Relaxed structures from a DFT study of atomic B adsorbed on Al/Rh-terminated RhAl(110)

They can include metastable forms and reference structures, such as a clean host or a free molecule. Learned potentials proposed many of the starting structures, and made any amorphous part.

A slab (Al32BRh32), relaxed in rev-vdW-DF2 with the first 32 atoms held:
65
Lattice="10.3569 0 0 -3.4523 9.7646 0 0 0 20" pbc="T T F"
Rh 0.863 1.221 6
Al 3.452 1.221 6
Rh 6.042 1.221 6
Al 8.631 1.221 6
Al 0 3.662 6
Rh 2.589 3.662 6
Al 5.178 3.662 6
Rh 7.768 3.662 6
Rh -0.863 6.103 6
Al 1.726 6.103 6
Rh 4.315 6.103 6
Al 6.905 6.103 6
Al -1.726 8.544 6
Rh 0.863 8.544 6
Al 3.452 8.544 6
Rh 6.042 8.544 6
Al 0 0 8.114
Rh 2.589 0 8.114
Al 5.178 0 8.114
Rh 7.768 0 8.114
Rh -0.863 2.441 8.114
Al 1.726 2.441 8.114
Rh 4.315 2.441 8.114
Al 6.905 2.441 8.114
Al -1.726 4.882 8.114
Rh 0.863 4.882 8.114
Al 3.452 4.882 8.114
Rh 6.042 4.882 8.114
Rh -2.589 7.324 8.114
Al 0 7.324 8.114
Rh 2.589 7.324 8.114
Al 5.179 7.324 8.114
Rh 0.861 1.22 10.185
Al 3.452 1.22 10.243
Rh 6.042 1.22 10.185
Al -0.023 3.629 10.215
Rh 2.561 3.677 10.213
Al 5.178 3.662 10.244
Rh 7.768 3.659 10.185
Rh -0.839 6.081 10.213
Al 1.726 6.102 10.227
Rh 4.29 6.122 10.213
Al 6.904 6.102 10.243
Al -1.726 8.543 10.244
Rh 0.89 8.526 10.214
Rh 6.04 8.545 10.185
Al 3.474 8.576 10.215
Al 8.63 1.22 10.258
Rh 2.584 0.011 12.245
Rh 4.321 2.431 12.245
Rh 6.054 4.882 12.245
Rh 7.756 7.326 12.245
Rh -0.849 2.461 12.258
Rh 0.88 4.906 12.339
Rh 2.572 7.3 12.34
Rh 4.302 9.746 12.258
Al 5.168 0.017 12.469
Al 10.354 0.002 12.45
Al 1.736 2.425 12.47
Al 6.908 2.44 12.45
Al 3.534 4.825 12.45
Al 8.612 4.887 12.47
Al 5.198 7.32 12.469
Al -0.081 7.382 12.45
B 1.725 6.101 13.591

A slab (Al32BRh32), relaxed in rev-vdW-DF2 with the first 32 atoms held:
65
Lattice="10.3569 0 0 -3.4523 9.7646 0 0 0 20" pbc="T T F"
Rh 0.863 1.221 6
Al 3.452 1.221 6
Rh 6.042 1.221 6
Al 8.631 1.221 6
Al 0 3.662 6
Rh 2.589 3.662 6
Al 5.178 3.662 6
Rh 7.768 3.662 6
Rh -0.863 6.103 6
Al 1.726 6.103 6
Rh 4.315 6.103 6
Al 6.905 6.103 6
Al -1.726 8.544 6
Rh 0.863 8.544 6
Al 3.452 8.544 6
Rh 6.042 8.544 6
Al 0 0 8.114
Rh 2.589 0 8.114
Al 5.178 0 8.114
Rh 7.768 0 8.114
Rh -0.863 2.441 8.114
Al 1.726 2.441 8.114
Rh 4.315 2.441 8.114
Al 6.905 2.441 8.114
Al -1.726 4.882 8.114
Rh 0.863 4.882 8.114
Al 3.452 4.882 8.114
Rh 6.042 4.882 8.114
Rh -2.589 7.324 8.114
Al 0 7.324 8.114
Rh 2.589 7.324 8.114
Al 5.179 7.324 8.114
Rh 0.863 1.221 10.172
Rh 6.042 1.22 10.182
Rh 7.817 3.627 10.222
Rh 2.608 3.689 10.17
Al 5.202 3.663 10.229
Rh -0.863 6.103 10.182
Al 1.72 6.125 10.23
Rh 4.316 6.103 10.178
Al 6.911 6.08 10.23
Al 3.429 8.542 10.23
Rh 6.022 8.517 10.17
Rh 0.814 8.579 10.222
Al 3.435 1.238 10.281
Al 8.648 1.202 10.28
Al 0.022 3.652 10.28
Al -1.748 8.554 10.281
Rh 4.407 2.467 12.247
Rh 6.082 4.854 12.237
Rh 0.857 4.977 12.247
Rh 7.773 7.229 12.247
Rh 2.549 7.352 12.237
Rh 4.224 9.739 12.247
Rh 2.418 0.121 12.36
Rh -0.692 2.32 12.36
Al 1.973 2.789 12.443
Al 6.659 9.416 12.443
Al 5.101 0.013 12.471
Al 6.981 2.428 12.471
Al -1.688 4.815 12.471
Al 3.516 4.972 12.458
Al 5.115 7.234 12.458
Al -0.038 7.392 12.471
B 0.863 1.221 13.168
